Relaxed surfaces of YZr8N9 (I4/mmm)

Miller indices refer to the conventional cell with roughly a = 9.8 Å, c = 4.6 Å. A slab's termination, or an adsorbate's site, needn't be the most stable one. Unless it was free, the lattice is the bulk crystal's, which may come from another functional.

A (110) slab (18 N, 2 Y and 16 Zr atoms), relaxed in RPBE with the first 18 atoms held:
36
Lattice="4.6502 0 0 2.3251 6.9729 0 0 0 26.9249" pbc="T T F"
N 2.325 0 6.366
N 4.65 2.317 6.362
N 2.325 4.656 6.362
Zr 0 0 6.516
Zr 2.325 2.324 6.554
Zr 4.65 4.649 6.554
N 0 0 8.656
Zr 2.325 0 8.736
N 2.325 2.314 8.729
Zr 4.65 2.348 8.741
Zr 2.325 4.625 8.741
N 4.65 4.659 8.729
Y 0 0 11.052
N 2.325 0 11.052
Zr 2.325 2.328 11.052
N 4.65 2.375 11.052
N 2.325 4.598 11.052
Zr 4.65 4.645 11.052
N 2.325 2.324 13.322
N 4.65 4.649 13.322
N 0 0 13.398
Zr 2.325 0 13.389
Zr 4.65 2.323 13.417
Zr 2.325 4.649 13.417
Zr 2.325 2.289 15.637
Zr 4.65 4.684 15.637
Zr 0 0 15.679
N 2.325 0 15.734
N 4.65 2.329 15.708
N 2.325 4.644 15.708
Zr 4.65 2.352 17.838
Zr 2.325 4.621 17.838
N 0 0 18.027
N 2.325 2.397 18.025
N 4.65 4.575 18.025
Y 2.325 0 18.1

A (110) slab with H added as an adsorbate (1 H, 36 N, 4 Y and 32 Zr atoms), relaxed in RPBE with the first 36 atoms held:
73
Lattice="2.3251 6.9729 0 -9.3004 0 0 0 0 26.9249" pbc="T T F"
N -6.975 0 6.366
N -2.325 0 6.366
N -4.65 2.317 6.362
N 0 2.317 6.362
N -6.975 4.656 6.362
N -2.325 4.656 6.362
Zr -4.65 0 6.516
Zr 0 0 6.516
Zr -6.975 2.324 6.554
Zr -2.325 2.324 6.554
Zr -4.65 4.649 6.554
Zr 0 4.649 6.554
Zr -6.975 0 8.736
N -4.65 0 8.656
Zr -2.325 0 8.736
N 0 0 8.656
N -6.975 2.314 8.729
Zr -4.65 2.348 8.741
N -2.325 2.314 8.729
Zr 0 2.348 8.741
Zr -6.975 4.625 8.741
Zr -2.325 4.625 8.741
N -4.65 4.659 8.729
N 0 4.659 8.729
N -6.975 0 11.052
Y -4.65 0 11.052
N -2.325 0 11.052
Y 0 0 11.052
Zr -6.975 2.328 11.052
Zr -2.325 2.328 11.052
N -4.65 2.375 11.052
N 0 2.375 11.052
N -6.975 4.598 11.052
Zr -4.65 4.645 11.052
N -2.325 4.598 11.052
Zr 0 4.645 11.052
N -6.973 2.321 13.328
N -2.326 2.321 13.327
N -4.651 4.651 13.326
N -0.001 4.652 13.324
Zr -6.974 0.001 13.392
N -4.65 0.003 13.407
Zr -2.326 0.005 13.392
N 0 0.002 13.405
Zr -4.65 2.326 13.397
Zr 0 2.327 13.419
Zr -6.973 4.645 13.423
Zr -2.327 4.641 13.412
Zr -6.939 2.302 15.647
Zr -2.362 2.291 15.64
Zr -4.651 4.652 15.642
Zr 0.001 4.683 15.636
Zr -9.295 0.004 15.684
N -6.975 0 15.746
Zr -4.656 0.028 15.693
N -2.326 0.001 15.745
N -4.651 2.328 15.722
N -0.001 2.327 15.71
N -6.974 4.653 15.719
N -2.326 4.654 15.713
Zr 0.001 2.354 17.831
Zr -6.987 4.63 17.849
Zr -2.315 4.621 17.837
N -2.326 6.912 17.938
N 0 0.014 18.021
N -6.989 2.404 17.99
N -2.309 2.397 17.982
N -4.648 4.589 18.002
N -0.004 4.587 18.021
Y -6.965 0.009 18.14
Y -2.337 0.013 18.144
Zr -4.652 2.377 18.053
H -4.63 2.024 20.003

A (110) slab with H added as an adsorbate (1 H, 36 N, 4 Y and 32 Zr atoms), relaxed in RPBE with the first 36 atoms held:
73
Lattice="2.3251 6.9729 0 -9.3004 0 0 0 0 26.9249" pbc="T T F"
Y -6.975 0 6.315
Y -2.325 0 6.315
N -4.65 0 6.392
N 0 0 6.392
N -6.975 2.397 6.387
N -2.325 2.397 6.387
N -4.65 4.576 6.387
N 0 4.576 6.387
Zr -4.65 2.352 6.578
Zr 0 2.352 6.578
Zr -6.975 4.621 6.578
Zr -2.325 4.621 6.578
N -6.975 0 8.693
Zr -4.65 0 8.738
N -2.325 0 8.693
Zr 0 0 8.738
N -4.65 2.328 8.721
N 0 2.328 8.721
N -6.975 4.645 8.721
N -2.325 4.645 8.721
Zr -6.975 2.292 8.771
Zr -2.325 2.292 8.771
Zr -4.65 4.681 8.771
Zr 0 4.681 8.771
Zr -6.975 0 11.045
N -4.65 0 10.998
Zr -2.325 0 11.045
N 0 0 10.998
Zr -4.65 2.341 11.032
Zr 0 2.341 11.032
Zr -6.975 4.632 11.032
Zr -2.325 4.632 11.032
N -6.975 2.321 11.052
N -2.325 2.321 11.052
N -4.65 4.652 11.052
N 0 4.652 11.052
N -6.974 0 13.329
N -2.326 0 13.327
N -4.652 2.375 13.325
N -0.001 2.376 13.322
N -6.971 4.598 13.322
N -2.326 4.599 13.323
Y -4.65 -0.001 13.383
Zr -6.977 2.333 13.401
Zr -2.325 2.334 13.401
Zr -4.65 4.644 13.365
Zr 0.001 4.642 13.397
Y 2.324 6.972 13.384
N -6.973 2.308 15.713
N -2.328 2.313 15.711
Zr -4.654 2.38 15.666
Zr 0.003 2.352 15.665
Zr -6.937 4.629 15.669
Zr -2.363 4.62 15.669
N -4.65 4.654 15.698
N 0 4.658 15.706
Zr -4.649 6.937 15.68
Zr -0.001 6.969 15.677
N -9.297 0.002 15.775
N -4.653 0.003 15.779
Zr -6.978 2.325 17.866
Zr -2.324 2.324 17.868
Zr 0.001 4.65 17.855
Zr -2.322 6.967 17.901
Zr 2.322 6.97 17.904
N -6.973 0.012 18.008
N -4.651 2.304 17.997
N 0.003 2.32 18.032
N -6.986 4.656 18.005
N -2.315 4.651 18.002
N -0.003 6.969 18.04
Zr -4.651 4.653 18.101
H -4.65 4.642 20.043
